Relaxed point defects in Mg3Sn3Ga8Al2P16 (P-42c)

Each is one defect in a periodic cell, named by the atoms that it adds and removes. Nearby atoms may have rearranged, and its site needn't be the most stable one. Unless it was free, the lattice is the bulk crystal's, which may come from another functional.

One P vacancy (Al4Ga16Mg6P31Sn6, charge +3), relaxed in r2SCAN:
63
Lattice="0 0 11.1916 11.2084 0 0 0 11.2084 0" pbc="T T T"
Ga 8.409 2.806 -0.001
Al 11.193 5.598 0.046
Mg 0.02 11.159 0.031
P 4.219 1.387 1.269
P 1.374 4.151 1.336
P 9.732 6.964 1.344
P 6.984 9.843 1.266
P 9.849 1.531 1.388
P 7.119 4.2 1.424
P 4.118 6.99 1.362
P 1.444 9.607 1.473
Ga 3.01 5.299 2.46
Ga 10.87 8.597 2.488
Sn 2.798 0.038 2.816
Sn 8.38 0.062 2.768
Ga 0.003 2.848 2.788
Mg 5.569 2.812 2.818
Ga 8.436 5.594 2.796
Mg 5.628 8.394 2.78
P 1.357 1.523 4.182
P 9.747 4.14 4.152
P 4.019 4.261 4.234
P 7.132 6.992 4.158
P 9.783 9.706 4.184
P 6.969 1.4 4.327
P 4.293 9.872 4.297
Mg 11.189 0.011 5.589
Ga 2.768 2.76 5.591
Ga 8.357 2.761 5.627
Sn 5.634 5.633 5.588
Ga 8.363 8.4 5.567
Al 5.646 0.032 5.693
Al 10.887 5.256 5.803
Ga 3.2 8.791 5.983
P 9.884 7.051 6.804
P 1.382 4.172 6.896
P 4.218 1.429 6.988
P 9.663 1.368 7.017
P 6.986 4.091 7.01
P 7.013 9.8 6.997
P 4.259 7.101 7.095
P 1.525 9.909 7.052
Ga 8.328 0 8.405
Ga 2.92 0.062 8.427
Ga 5.626 2.732 8.396
Sn 11.181 2.748 8.442
Mg 2.766 5.587 8.422
Mg 8.431 5.628 8.362
Sn 0.033 8.417 8.415
Ga 5.639 8.509 8.443
P 4.23 4.074 9.75
P 7.017 7.142 9.747
P 1.526 1.352 9.802
P 7.01 1.403 9.797
P 4.205 9.818 9.806
P 9.692 9.827 9.769
P 9.811 4.225 9.912
P 1.367 6.976 9.93
Al 5.608 0.015 11.121
Ga 2.841 2.765 11.134
Sn 5.662 5.579 11.135
Ga 2.803 8.373 11.143
Ga 8.361 8.447 11.144

One P vacancy (Al4Ga16Mg6P31Sn6, charge -3), loosely relaxed in r2SCAN:
63
Lattice="0 0 11.1916 11.2084 0 0 0 11.2084 0" pbc="T T T"
Ga 8.412 2.801 0.021
Al 0.002 5.631 0.056
P 4.227 1.411 1.256
P 6.952 9.851 1.297
P 9.832 1.506 1.425
P 1.39 4.181 1.391
P 7.115 4.221 1.421
P 4.058 6.982 1.405
P 9.765 7.015 1.372
P 1.386 9.674 1.423
Sn 2.832 -0.001 2.804
Ga 0.029 2.814 2.828
Mg 5.624 2.775 2.828
Ga 2.704 5.584 2.776
Ga 8.489 5.593 2.798
Ga 11.204 8.295 2.8
Mg 5.578 8.407 2.812
Sn 8.468 11.168 2.86
P 1.376 6.934 4.137
P 4.089 4.229 4.167
P 9.807 4.155 4.188
P 7.146 6.995 4.162
P 1.369 1.433 4.268
P 9.964 9.696 4.293
P 4.23 9.823 4.327
P 7.02 1.357 4.358
Al 11.179 5.597 5.498
Ga 8.466 2.731 5.636
Ga 2.819 2.804 5.589
Sn 5.576 5.663 5.616
Ga 8.474 8.358 5.601
Ga 2.447 8.664 5.657
Al 5.587 11.204 5.681
Mg 0.557 10.849 6.015
P 1.378 4.226 6.85
P 9.859 6.962 6.889
P 9.813 1.266 7
P 4.23 1.442 7.002
P 7.031 4.094 7.006
P 4.115 7.233 6.961
P 7.019 9.798 6.984
Ga 2.536 11.2 8.084
Sn 0.233 8.658 8.151
Ga 5.639 2.739 8.367
Sn 0.011 2.804 8.416
Mg 2.78 5.65 8.39
Mg 8.413 5.654 8.398
Ga 5.532 8.519 8.366
Ga 8.373 11.18 8.417
P 4.085 9.868 9.694
P 1.536 1.422 9.803
P 7.014 1.401 9.793
P 4.226 4.09 9.751
P 6.94 7.169 9.751
P 9.672 9.772 9.776
P 9.803 4.231 9.93
P 1.331 7.035 9.885
Ga 2.783 8.4 11.15
Al 5.547 11.207 11.069
Ga 2.801 2.816 11.173
Sn 5.597 5.62 11.173
Ga 8.354 8.462 11.17
Mg 11.194 11.183 11.157

One P vacancy (Al4Ga16Mg6P31Sn6, charge +1), loosely relaxed in r2SCAN:
63
Lattice="0 0 11.1916 11.2084 0 0 0 11.2084 0" pbc="T T T"
Ga 2.815 2.813 0.025
Ga 8.413 2.822 0.017
Al 11.202 5.658 0.022
Mg 11.138 11.153 0.013
P 4.22 1.377 1.274
P 7.013 9.815 1.274
P 9.826 1.536 1.422
P 1.384 4.212 1.383
P 7.117 4.226 1.419
P 4.059 6.995 1.408
P 9.784 7.008 1.377
P 1.369 9.667 1.418
Sn 2.757 0.016 2.777
Mg 5.616 2.781 2.804
Ga 11.193 2.875 2.813
Ga 2.739 5.576 2.76
Ga 8.472 5.607 2.786
Ga 11.185 8.326 2.769
Mg 5.586 8.422 2.802
Sn 8.437 11.201 2.813
P 1.337 1.476 4.234
P 4.068 4.203 4.163
P 9.78 4.194 4.201
P 1.351 6.945 4.159
P 7.122 6.992 4.17
P 9.853 9.652 4.207
P 6.977 1.342 4.338
P 4.153 9.856 4.366
Ga 2.981 8.133 5.354
Al 11.157 5.59 5.548
Ga 2.758 2.826 5.568
Ga 8.398 2.76 5.595
Sn 5.618 5.571 5.577
Ga 8.436 8.345 5.596
Mg 0.03 11.08 5.723
Al 5.615 11.179 5.705
P 1.377 4.227 6.858
P 9.886 7.031 6.895
P 9.687 1.347 7.028
P 4.207 1.435 6.97
P 7.002 4.062 7.021
P 4.203 7.097 7.039
P 7.024 9.791 6.984
Sn 0.194 8.706 8.115
Ga 5.624 2.753 8.421
Sn 11.186 2.828 8.381
Mg 2.739 5.604 8.443
Mg 8.432 5.641 8.38
Ga 5.615 8.498 8.365
Ga 8.326 11.198 8.425
Ga 3.105 0.283 8.662
P 6.967 7.139 9.746
P 9.699 9.804 9.707
P 1.464 1.4 9.83
P 7.006 1.408 9.811
P 4.207 4.08 9.782
P 1.315 7.101 9.83
P 4.202 9.787 9.806
P 9.816 4.23 9.921
Al 5.63 0.003 11.144
Ga 8.415 8.415 11.127
Sn 5.607 5.619 11.184
Ga 2.743 8.368 11.185

One P vacancy (Al4Ga16Mg6P31Sn6, charge -1), relaxed in r2SCAN:
63
Lattice="0 0 11.1916 11.2084 0 0 0 11.2084 0" pbc="T T T"
Ga 8.416 2.801 0.02
Ga 8.349 8.425 0.018
Al 0.003 5.637 0.062
P 4.211 1.399 1.247
P 6.959 9.847 1.313
P 9.856 1.517 1.409
P 1.398 4.188 1.397
P 7.12 4.22 1.418
P 4.03 6.995 1.379
P 9.788 7.012 1.408
P 1.374 9.678 1.42
Sn 2.788 0.024 2.789
Ga 0.011 2.844 2.828
Mg 5.602 2.791 2.808
Ga 2.712 5.636 2.807
Ga 8.486 5.594 2.803
Ga 0.001 8.324 2.819
Mg 5.578 8.377 2.776
Sn 8.482 11.185 2.834
P 4.069 4.243 4.167
P 9.826 4.198 4.205
P 7.123 6.987 4.158
P 1.332 1.433 4.274
P 7.04 1.385 4.316
P 1.418 7.072 4.265
P 9.918 9.679 4.279
P 4.285 9.884 4.275
Al 11.187 5.641 5.548
Ga 2.786 2.812 5.558
Ga 8.469 2.75 5.611
Sn 5.591 5.632 5.61
Ga 8.44 8.344 5.598
Al 5.66 0.02 5.653
Ga 2.814 8.683 5.676
Mg 0.333 10.882 5.943
P 1.384 4.23 6.848
P 4.249 1.445 6.935
P 9.79 6.944 6.912
P 9.763 1.281 7.011
P 7.009 4.062 7.006
P 4.167 7.2 7.017
P 7.022 9.796 6.984
Ga 2.873 11.145 8.143
Sn 0.032 8.666 8.172
Ga 5.613 2.741 8.385
Sn 0.007 2.795 8.382
Mg 8.395 5.592 8.427
Mg 2.728 5.668 8.408
Ga 5.605 8.488 8.391
Ga 8.336 11.189 8.431
P 1.535 1.295 9.677
P 4.188 4.087 9.729
P 4.148 9.811 9.731
P 6.992 1.413 9.798
P 1.255 7.078 9.847
P 6.963 7.132 9.783
P 9.611 9.775 9.804
P 9.837 4.205 9.938
Al 5.576 0 11.097
Ga 2.8 2.765 11.126
Ga 2.725 8.385 11.135
Mg 11.181 11.162 11.144
Sn 5.573 5.595 11.178

One P vacancy (Al4Ga16Mg6P31Sn6, charge +2, atomic moments summing to 0.3 μB), relaxed in r2SCAN:
63
Lattice="0 0 11.1916 11.2084 0 0 0 11.2084 0" pbc="T T T"
Ga 8.406 2.809 0.001
Mg 0.006 11.166 0.022
Al 11.188 5.59 0.053
P 4.213 1.385 1.26
P 6.991 9.837 1.262
P 9.841 1.529 1.391
P 1.375 4.165 1.352
P 7.116 4.208 1.421
P 4.093 6.993 1.39
P 9.761 6.969 1.361
P 1.411 9.63 1.455
Ga 2.845 5.447 2.601
Ga 11.062 8.394 2.658
Sn 2.792 0.024 2.799
Sn 8.411 0.021 2.775
Mg 5.569 2.809 2.801
Ga 0 2.854 2.783
Ga 8.451 5.597 2.787
Mg 5.627 8.394 2.781
P 1.368 1.528 4.181
P 9.755 4.151 4.154
P 4.03 4.257 4.204
P 7.141 6.992 4.164
P 9.83 9.67 4.174
P 6.979 1.388 4.314
P 4.286 9.874 4.295
Mg 11.188 0.007 5.584
Ga 2.782 2.789 5.585
Ga 8.356 2.775 5.614
Sn 5.624 5.623 5.582
Ga 8.399 8.402 5.566
Al 5.641 0.031 5.688
Al 10.993 5.374 5.673
Ga 3.134 8.725 5.909
P 9.871 7.025 6.827
P 1.382 4.202 6.869
P 4.213 1.429 6.984
P 9.656 1.372 7.005
P 6.979 4.088 7.01
P 7.018 9.798 6.984
P 1.524 9.897 7.044
P 4.251 7.101 7.081
Ga 2.915 0.054 8.419
Ga 5.618 2.731 8.397
Sn 11.179 2.772 8.408
Mg 2.764 5.59 8.422
Mg 8.417 5.62 8.372
Sn 0.027 8.412 8.412
Ga 5.635 8.508 8.427
Ga 8.325 11.206 8.399
P 1.515 1.368 9.783
P 7.009 1.402 9.796
P 4.22 4.07 9.757
P 7.001 7.139 9.763
P 4.203 9.814 9.8
P 9.683 9.821 9.767
P 9.811 4.221 9.908
P 1.37 6.983 9.942
Al 5.607 0.01 11.119
Ga 2.82 2.777 11.151
Sn 5.626 5.586 11.159
Ga 2.802 8.393 11.177
Ga 8.383 8.426 11.166

One P vacancy (Al4Ga16Mg6P31Sn6, charge -2, atomic moments summing to 0.5 μB), relaxed in r2SCAN:
63
Lattice="0 0 11.1916 11.2084 0 0 0 11.2084 0" pbc="T T T"
Ga 8.414 2.802 0.023
Al 11.206 5.631 0.063
P 4.222 1.409 1.25
P 6.961 9.854 1.3
P 9.842 1.511 1.419
P 1.396 4.184 1.396
P 7.117 4.222 1.421
P 4.043 6.99 1.392
P 9.775 7.015 1.392
P 1.38 9.679 1.422
Sn 2.817 0.013 2.794
Ga 0.021 2.824 2.83
Mg 5.615 2.783 2.819
Ga 2.708 5.61 2.793
Ga 8.486 5.593 2.801
Ga 11.203 8.315 2.807
Mg 5.583 8.393 2.787
Sn 8.48 11.175 2.852
P 4.082 4.238 4.167
P 9.812 4.17 4.195
P 1.387 6.996 4.193
P 7.137 6.994 4.16
P 1.355 1.43 4.271
P 7.029 1.368 4.337
P 9.955 9.693 4.297
P 4.263 9.852 4.298
Al 11.182 5.607 5.519
Ga 8.466 2.736 5.627
Ga 2.805 2.811 5.573
Sn 5.585 5.651 5.612
Ga 8.462 8.354 5.598
Ga 2.637 8.668 5.645
Al 5.621 0.009 5.67
Mg 0.496 10.847 6.008
P 1.381 4.227 6.851
P 9.817 6.937 6.893
P 9.799 1.266 7.002
P 4.242 1.451 6.968
P 7.017 4.078 7.009
P 4.136 7.22 6.985
P 7.017 9.794 6.981
Ga 2.689 11.177 8.093
Sn 0.101 8.63 8.178
Ga 5.626 2.738 8.381
Sn 0.003 2.803 8.402
Mg 8.394 5.625 8.417
Mg 2.759 5.656 8.399
Ga 5.555 8.512 8.379
Ga 8.351 11.188 8.415
P 1.533 1.372 9.745
P 4.214 4.092 9.743
P 4.103 9.848 9.705
P 7.008 1.407 9.797
P 6.943 7.159 9.765
P 9.638 9.784 9.79
P 9.813 4.221 9.935
P 1.298 7.047 9.873
Al 5.558 0.001 11.077
Ga 2.802 2.795 11.148
Ga 2.753 8.397 11.142
Sn 5.587 5.612 11.178
Ga 8.352 8.443 11.189
Mg 11.19 11.177 11.152

One Mg vacancy (Al4Ga16Mg5P32Sn6, charge -2), relaxed in r2SCAN:
63
Lattice="0 0 11.1916 11.2084 0 0 0 11.2084 0" pbc="T T T"
Ga 8.478 2.776 0.057
Al 11.205 5.604 0.078
Ga 2.735 8.435 0.06
P 4.216 1.377 1.264
P 9.974 1.431 1.274
P 1.266 9.801 1.286
P 7.012 9.845 1.268
P 1.404 4.191 1.388
P 7.136 4.217 1.421
P 4.072 6.988 1.416
P 9.809 7.03 1.381
Sn 8.489 0.068 2.727
Ga 11.163 2.842 2.739
Ga 0.061 8.379 2.734
Sn 2.747 11.164 2.74
Mg 5.603 2.781 2.801
Ga 2.716 5.603 2.787
Ga 8.497 5.615 2.781
Mg 5.607 8.427 2.789
P 9.839 9.685 4.144
P 1.37 1.522 4.157
P 4.069 4.218 4.172
P 9.802 4.199 4.193
P 1.403 7.01 4.201
P 7.141 6.996 4.165
P 6.999 1.36 4.328
P 4.212 9.841 4.324
Al 11.207 5.6 5.522
Ga 2.777 2.803 5.582
Ga 8.399 2.784 5.609
Sn 5.606 5.609 5.588
Ga 2.809 8.425 5.61
Ga 8.434 8.411 5.571
Mg 11.199 11.204 5.603
Al 5.598 -0.001 5.682
P 1.366 4.203 6.872
P 9.84 7.002 6.867
P 4.179 1.399 7.007
P 9.672 1.38 7.037
P 6.979 4.072 7.02
P 4.218 7.128 7.025
P 1.531 9.83 7.027
P 7.015 9.801 6.99
Ga 5.602 2.709 8.404
Mg 2.776 5.595 8.406
Mg 8.418 5.603 8.397
Ga 5.606 8.495 8.401
Sn 11.16 8.477 8.445
Ga 8.366 11.164 8.447
Ga 2.819 0.037 8.465
Sn 0.049 2.727 8.46
P 7.021 1.404 9.811
P 4.201 4.051 9.776
P 7 7.148 9.77
P 4.19 9.8 9.808
P 1.365 1.206 9.94
P 9.839 4.214 9.919
P 1.363 7.002 9.925
P 9.802 9.973 9.888
Ga 2.749 2.715 11.137
Ga 8.453 8.488 11.122
Al 5.606 11.207 11.118
Sn 5.605 5.6 11.178

One Mg vacancy (Al4Ga16Mg5P32Sn6, charge -1, atomic moments summing to 0.5 μB), relaxed in r2SCAN:
63
Lattice="0 0 11.1916 11.2084 0 0 0 11.2084 0" pbc="T T T"
Ga 2.735 8.45 0.005
Al 0.001 5.607 0.081
P 4.214 1.383 1.257
P 7.005 9.834 1.259
P 9.915 1.482 1.36
P 1.42 4.197 1.381
P 7.152 4.195 1.414
P 4.062 7.009 1.407
P 9.799 7.024 1.374
P 1.272 9.778 1.35
Sn 8.451 0.012 2.766
Mg 5.6 2.781 2.796
Ga 0.029 2.86 2.773
Ga 2.721 5.614 2.781
Ga 8.5 5.606 2.773
Ga 0.018 8.351 2.759
Mg 5.607 8.422 2.79
Sn 2.773 11.184 2.76
P 1.392 1.52 4.185
P 4.07 4.227 4.165
P 9.802 4.188 4.187
P 1.406 7.011 4.2
P 7.14 6.983 4.159
P 9.836 9.673 4.17
P 6.996 1.368 4.327
P 4.216 9.835 4.329
Al 0.002 5.599 5.521
Ga 2.795 2.818 5.593
Ga 8.405 2.779 5.61
Sn 5.604 5.608 5.589
Ga 2.806 8.426 5.611
Ga 8.42 8.394 5.576
Mg 11.2 11.205 5.613
Al 5.598 11.206 5.687
P 1.37 4.21 6.87
P 9.837 7 6.867
P 4.181 1.401 7.009
P 9.672 1.378 7.04
P 6.984 4.069 7.014
P 4.214 7.128 7.023
P 1.534 9.835 7.03
P 7.011 9.792 6.987
Sn 0.06 2.726 8.445
Ga 5.602 2.715 8.394
Mg 2.778 5.598 8.405
Mg 8.413 5.604 8.391
Ga 5.603 8.487 8.394
Sn 11.155 8.487 8.438
Ga 8.369 11.149 8.432
Ga 2.812 0.046 8.463
P 7.016 1.388 9.79
P 4.207 4.054 9.771
P 6.998 7.147 9.77
P 4.191 9.811 9.797
P 1.357 1.216 9.948
P 9.856 4.221 9.902
P 1.353 7.01 9.919
P 9.799 9.982 9.9
Al 5.603 0 11.121
Ga 2.755 2.721 11.125
Ga 8.451 8.483 11.115
Ga 8.467 2.781 11.158
Sn 5.606 5.599 11.169

One Ga vacancy (Al4Ga15Mg6P32Sn6, charge -3), loosely relaxed in r2SCAN:
63
Lattice="0 0 11.1916 11.2084 0 0 0 11.2084 0" pbc="T T T"
Ga 8.41 2.817 0.01
Ga 2.789 8.4 0.018
Mg 0.012 11.195 0.024
Al 0.007 5.619 0.061
P 4.208 1.4 1.25
P 6.932 9.805 1.325
P 9.822 1.529 1.423
P 1.408 4.177 1.355
P 7.112 4.224 1.422
P 9.768 7.009 1.356
P 4.057 6.982 1.453
P 1.401 9.685 1.453
Mg 5.581 2.79 2.819
Ga 0.014 2.881 2.803
Ga 2.635 5.614 2.82
Ga 8.484 5.612 2.8
Ga 0.032 8.238 2.793
Sn 8.408 11.185 2.818
Sn 2.911 11.151 2.889
Mg 5.486 8.456 2.957
P 1.388 1.518 4.174
P 9.778 4.173 4.205
P 4.079 4.257 4.181
P 1.389 6.995 4.183
P 7.134 6.977 4.18
P 9.868 9.658 4.166
P 6.964 1.342 4.344
P 4.047 9.714 4.551
Al 0.005 5.64 5.434
Ga 8.394 2.747 5.596
Ga 2.8 2.826 5.576
Ga 8.43 8.396 5.584
Al 5.539 11.137 5.636
Sn 5.58 5.657 5.679
Mg 0.104 11.124 5.655
P 1.389 4.273 6.832
P 9.87 7.014 6.869
P 4.202 7.301 6.862
P 1.702 9.725 6.926
P 4.207 1.413 6.997
P 9.707 1.353 7.007
P 7.018 4.055 7.009
P 7.015 9.809 6.996
Mg 2.86 5.752 8.286
Sn 0.075 8.542 8.34
Ga 2.826 11.172 8.342
Ga 5.602 2.739 8.384
Sn 0.033 2.816 8.359
Mg 8.427 5.623 8.375
Ga 5.575 8.428 8.352
Ga 8.333 11.204 8.401
P 4.203 4.121 9.73
P 1.524 1.376 9.764
P 6.997 1.405 9.808
P 6.987 7.134 9.765
P 4.208 9.805 9.791
P 9.656 9.83 9.811
P 9.837 4.218 9.912
P 1.367 7.01 9.905
Ga 2.81 2.798 11.141
Al 5.585 11.202 11.132
Sn 5.582 5.629 11.19
Ga 8.351 8.419 11.189

One Ga vacancy (Al4Ga15Mg6P32Sn6, charge -2, atomic moments summing to 0.5 μB), loosely relaxed in r2SCAN:
63
Lattice="0 0 11.1916 11.2084 0 0 0 11.2084 0" pbc="T T T"
Ga 8.414 2.817 0.007
Sn 5.588 5.635 0.01
Ga 2.79 8.405 0.029
Mg 0.017 11.184 0.02
Al 11.205 5.611 0.056
P 4.216 1.394 1.263
P 1.406 4.177 1.345
P 6.931 9.795 1.323
P 9.824 1.523 1.411
P 7.112 4.22 1.424
P 9.77 7.002 1.358
P 4.054 6.991 1.46
P 1.397 9.682 1.458
Mg 5.581 2.798 2.826
Ga 0.003 2.887 2.784
Ga 2.635 5.615 2.813
Ga 8.469 5.614 2.797
Ga 0.024 8.232 2.789
Sn 8.403 11.187 2.803
Sn 2.901 11.155 2.884
Mg 5.452 8.47 2.98
P 9.848 9.645 4.15
P 1.399 1.542 4.154
P 9.765 4.168 4.195
P 4.072 4.269 4.181
P 1.378 6.99 4.187
P 7.117 6.999 4.184
P 6.955 1.33 4.337
P 3.964 9.72 4.635
Al 11.206 5.619 5.426
Ga 8.379 2.747 5.585
Ga 2.799 2.838 5.576
Ga 8.424 8.399 5.588
Mg 0.067 11.157 5.552
Sn 5.551 5.686 5.663
Al 5.539 11.141 5.651
P 1.385 4.267 6.832
P 9.87 7.002 6.852
P 1.719 9.828 6.897
P 9.71 1.345 6.997
P 4.226 1.438 6.99
P 7.004 4.079 6.999
P 4.173 7.286 6.956
P 7.015 9.807 6.998
Mg 2.849 5.691 8.33
Sn 0.098 8.472 8.324
Ga 5.622 2.748 8.391
Sn 0.033 2.809 8.351
Mg 8.427 5.622 8.373
Ga 5.597 8.441 8.377
Ga 2.927 11.2 8.373
Ga 8.343 11.198 8.391
P 1.527 1.353 9.747
P 7.015 1.401 9.803
P 4.219 4.1 9.755
P 6.996 7.132 9.77
P 4.232 9.799 9.812
P 9.693 9.819 9.773
P 9.837 4.21 9.901
P 1.383 6.998 9.915
Al 5.603 0.004 11.14
Ga 2.813 2.78 11.147
Ga 8.37 8.414 11.184

One Al vacancy (Al3Ga16Mg6P32Sn6, charge -3), relaxed in r2SCAN:
63
Lattice="0 0 11.1916 11.2084 0 0 0 11.2084 0" pbc="T T T"
Ga 2.783 8.372 0.009
Mg 0.003 11.2 0.024
Al 11.205 5.604 0.081
P 4.224 1.383 1.265
P 6.987 9.817 1.276
P 9.837 1.548 1.401
P 1.397 4.205 1.42
P 7.116 4.233 1.398
P 4.075 6.965 1.416
P 9.8 6.992 1.426
P 1.379 9.661 1.43
Sn 2.787 0.003 2.813
Sn 8.435 0.003 2.797
Mg 5.605 2.804 2.809
Mg 5.595 8.389 2.821
Ga 11.136 2.94 2.863
Ga 8.52 5.528 2.856
Ga 2.662 5.671 2.867
Ga 0.073 8.248 2.875
P 1.374 1.546 4.189
P 4.062 4.222 4.177
P 7.159 6.991 4.187
P 9.829 9.652 4.174
P 6.98 1.355 4.329
P 9.863 4.281 4.291
P 1.305 6.891 4.34
P 4.213 9.827 4.345
Ga 8.454 2.829 5.517
Ga 2.741 8.357 5.542
Sn 5.607 5.607 5.59
Mg 11.202 11.196 5.606
Ga 2.752 2.866 5.663
Ga 8.469 8.354 5.669
Al 5.599 11.202 5.675
P 1.282 4.291 6.724
P 9.978 6.961 6.734
P 4.215 1.401 6.996
P 9.685 1.405 7.018
P 7.02 4.078 6.997
P 4.2 7.126 7.016
P 1.54 9.82 7.024
P 7 9.813 6.994
Sn 0.114 2.846 8.321
Mg 2.705 5.542 8.313
Mg 8.524 5.665 8.282
Sn 11.125 8.398 8.347
Ga 8.332 0.023 8.384
Ga 5.616 2.745 8.372
Ga 5.612 8.467 8.379
Ga 2.886 11.203 8.393
P 4.205 4.085 9.745
P 7.03 7.118 9.731
P 1.535 1.355 9.798
P 7.001 1.419 9.801
P 4.212 9.787 9.799
P 9.665 9.861 9.796
P 9.862 4.22 9.884
P 1.353 6.996 9.901
Al 5.607 11.204 11.118
Ga 2.802 2.808 11.186
Ga 8.432 2.844 11.184
Sn 5.607 5.617 11.152
Ga 8.414 8.4 11.184

One Al vacancy (Al3Ga16Mg6P32Sn6, charge -2, atomic moments summing to 0.5 μB), relaxed in r2SCAN:
63
Lattice="0 0 11.1916 11.2084 0 0 0 11.2084 0" pbc="T T T"
Mg 0.009 0.004 0.02
Ga 2.789 8.372 0.002
Ga 8.414 8.406 0.003
Al 0.007 5.603 0.076
P 4.232 1.394 1.259
P 6.989 9.826 1.279
P 9.828 1.557 1.412
P 1.424 4.219 1.414
P 7.141 4.238 1.424
P 4.081 6.974 1.415
P 9.833 7.009 1.424
P 1.382 9.663 1.416
Mg 5.605 2.81 2.811
Ga 0.029 2.879 2.82
Mg 5.604 8.39 2.818
Sn 2.82 11.187 2.789
Sn 8.439 11.201 2.805
Ga 8.532 5.613 2.859
Ga 2.679 5.689 2.869
Ga 0.092 8.266 2.882
P 1.402 1.5 4.177
P 9.812 4.125 4.229
P 4.063 4.225 4.174
P 7.161 7.005 4.209
P 9.833 9.651 4.179
P 6.98 1.358 4.328
P 1.325 6.906 4.339
P 4.231 9.826 4.345
Ga 2.755 8.37 5.541
Ga 8.407 2.763 5.609
Ga 2.746 2.853 5.627
Sn 5.605 5.602 5.591
Mg 0.002 11.179 5.608
Al 5.59 0.005 5.685
Ga 8.456 8.388 5.682
P 1.199 4.271 6.65
P 9.945 6.969 6.732
P 4.199 1.42 6.997
P 9.68 1.359 7.04
P 7.011 4.084 7.019
P 4.202 7.126 7.01
P 1.551 9.819 7.027
P 6.984 9.824 7.012
Sn 0.075 2.83 8.324
Mg 2.666 5.566 8.267
Mg 8.513 5.677 8.298
Sn 11.131 8.396 8.338
Ga 2.885 0.001 8.396
Ga 8.314 0.009 8.417
Ga 5.605 2.746 8.384
Ga 5.604 8.465 8.39
P 4.193 4.105 9.729
P 7.031 7.128 9.745
P 1.533 1.377 9.787
P 6.993 1.428 9.816
P 4.207 9.792 9.798
P 9.672 9.855 9.804
P 9.86 4.228 9.886
P 1.352 6.995 9.893
Al 5.604 11.204 11.12
Ga 2.812 2.815 11.176
Ga 8.436 2.855 11.184
Sn 5.612 5.627 11.16

One Sn vacancy (Al4Ga16Mg6P32Sn5, charge -4), relaxed in r2SCAN:
63
Lattice="0 0 11.1916 11.2084 0 0 0 11.2084 0" pbc="T T T"
Ga 8.343 2.883 0.125
Al 0 5.602 0.089
Ga 2.861 8.328 0.127
P 4.246 1.425 1.241
P 7.059 4.44 1.232
P 4.185 6.807 1.223
P 6.977 9.808 1.263
P 9.852 1.527 1.418
P 1.444 4.206 1.377
P 9.786 7.005 1.391
P 1.371 9.698 1.431
Mg 5.697 2.957 2.656
Ga 8.458 5.485 2.73
Ga 2.776 5.751 2.705
Mg 5.531 8.261 2.675
Sn 2.854 0.011 2.767
Sn 8.386 0.01 2.775
Ga 0.033 2.896 2.776
Ga 11.203 8.315 2.786
P 4.073 4.26 4.121
P 7.153 6.962 4.143
P 1.404 1.526 4.172
P 9.84 4.188 4.227
P 1.381 7.013 4.235
P 9.814 9.676 4.173
P 6.958 1.419 4.293
P 4.252 9.784 4.297
Ga 8.38 2.808 5.612
Ga 2.824 2.85 5.555
Sn 5.61 5.604 5.589
Al 11.204 5.609 5.56
Ga 2.83 8.398 5.615
Ga 8.398 8.372 5.581
Mg -0.001 11.206 5.595
Al 5.611 11.199 5.641
P 4.198 1.389 6.948
P 1.439 4.262 6.883
P 9.763 6.939 6.915
P 9.679 1.389 7.022
P 6.966 4.06 7.041
P 4.243 7.132 7.043
P 1.533 9.82 7.015
P 6.999 9.8 6.975
Ga 2.896 0.002 8.399
Sn 0.018 2.838 8.396
Sn 11.194 8.382 8.401
Ga 8.311 11.204 8.403
Ga 5.499 2.756 8.462
Mg 2.93 5.537 8.531
Ga 5.711 8.413 8.498
Mg 8.24 5.66 8.561
P 1.519 1.374 9.768
P 7.011 1.409 9.803
P 4.191 9.792 9.8
P 9.666 9.813 9.778
P 4.447 4.192 9.916
P 9.814 4.214 9.941
P 1.388 6.994 9.94
P 6.74 6.978 9.995
Ga 2.917 2.888 11.037
Ga 8.287 8.306 11.073
Al 5.602 11.206 11.108
Mg 11.199 11.197 11.182

One Sn vacancy (Al4Ga16Mg6P32Sn5, charge -3, atomic moments summing to 0.5 μB), relaxed in r2SCAN:
63
Lattice="0 0 11.1916 11.2084 0 0 0 11.2084 0" pbc="T T T"
Ga 2.836 8.337 0.041
Ga 8.368 2.886 0.144
Al 11.194 5.598 0.088
P 7.048 4.426 1.227
P 4.16 6.837 1.224
P 4.247 1.42 1.255
P 6.995 9.825 1.256
P 9.866 1.513 1.422
P 1.414 4.188 1.387
P 9.787 7.003 1.391
P 1.398 9.67 1.423
Mg 5.717 2.937 2.667
Ga 8.458 5.48 2.716
Ga 2.765 5.676 2.704
Mg 5.6 8.27 2.673
Sn 2.852 0.004 2.77
Sn 8.399 0.01 2.787
Ga 0.017 2.884 2.8
Ga -0.001 8.308 2.781
P 4.094 4.244 4.121
P 7.167 6.946 4.139
P 1.414 1.522 4.178
P 9.828 4.192 4.229
P 1.403 7.006 4.213
P 9.825 9.668 4.174
P 6.966 1.412 4.306
P 4.267 9.788 4.289
Al 0.002 5.607 5.548
Mg 11.207 0 5.594
Ga 2.839 2.844 5.56
Ga 8.385 2.803 5.62
Sn 5.611 5.611 5.585
Ga 2.84 8.402 5.6
Ga 8.403 8.369 5.577
Al 5.625 11.204 5.661
P 1.436 4.249 6.87
P 9.771 6.941 6.908
P 4.218 1.421 6.986
P 9.682 1.39 7.027
P 6.977 4.085 7.045
P 4.249 7.145 7.028
P 1.543 9.825 7
P 7.012 9.798 6.983
Ga 2.897 0.008 8.393
Ga 8.308 0.009 8.406
Sn 0.014 2.842 8.397
Sn 11.184 8.405 8.379
Ga 5.565 2.79 8.498
Mg 2.873 5.6 8.476
Ga 5.713 8.418 8.489
Mg 8.241 5.682 8.573
P 1.512 1.367 9.765
P 7.023 1.424 9.834
P 4.198 9.8 9.785
P 9.656 9.816 9.774
P 4.295 4.181 9.9
P 9.81 4.217 9.937
P 1.352 6.997 9.922
P 6.715 6.989 10.021
Al 5.6 0.001 11.111
Ga 2.856 2.837 11.109
Ga 8.295 8.309 11.077
Mg 11.204 11.175 11.186
